Relaxed structures from a DFT study of gaseous SiCpMe; name: (cyclopentadienyl)(methyl)silicon

They can include metastable forms and fragments. An ion may have rearranged or come apart. Learned potentials proposed many of the starting structures.

The neutral form of SiCpMe (6 C, 8 H and 1 Si atoms, singlet), relaxed in ωB97X-D3(BJ):
15
pbc="F F F"
Si 0.636 0.822 0.701
C 0.894 -0.326 -2.04
C -0.24 0.47 -1.813
C -0.854 0.062 -0.595
C -0.053 -1.023 -0.062
C 1.02 -1.231 -0.974
H 1.61 -0.195 -2.852
H -0.577 1.302 -2.434
H -1.832 0.372 -0.226
H -0.328 -1.667 0.774
H 1.83 -1.95 -0.832
C -0.393 0.82 2.318
H -0.663 1.861 2.57
H 0.258 0.47 3.14
H -1.311 0.212 2.326

The cation of SiCpMe (6 C, 8 H and 1 Si atoms, charge +1, doublet), relaxed in ωB97X-D3(BJ):
15
pbc="F F F"
Si 0.223 0.747 0.343
C 0.979 -0.084 -1.692
C -0.324 0.396 -1.886
C -1.177 -0.204 -0.89
C -0.393 -1.142 -0.148
C 0.964 -0.99 -0.571
H 1.875 0.251 -2.217
H -0.629 1.173 -2.588
H -2.25 -0.037 -0.778
H -0.746 -1.772 0.669
H 1.822 -1.531 -0.17
C -0.047 0.796 2.215
H 0.234 1.782 2.609
H 0.578 0.016 2.68
H -1.111 0.598 2.424

The anion of SiCpMe (6 C, 8 H and 1 Si atoms, charge -1, doublet), relaxed in ωB97X-D3(BJ):
15
pbc="F F F"
Si 0.61 1.666 -0.126
C -1.418 -1.017 1.091
C -0.144 -0.915 0.58
C -0.196 -0.175 -0.681
C -1.62 0.044 -0.929
C -2.337 -0.417 0.148
H -1.689 -1.424 2.07
H 0.774 -1.264 1.058
H 0.482 -0.429 -1.506
H -2.02 0.576 -1.796
H -3.416 -0.309 0.296
C 2.452 1.004 -0.063
H 2.77 0.525 -1.009
H 2.624 0.276 0.752
H 3.128 1.86 0.115
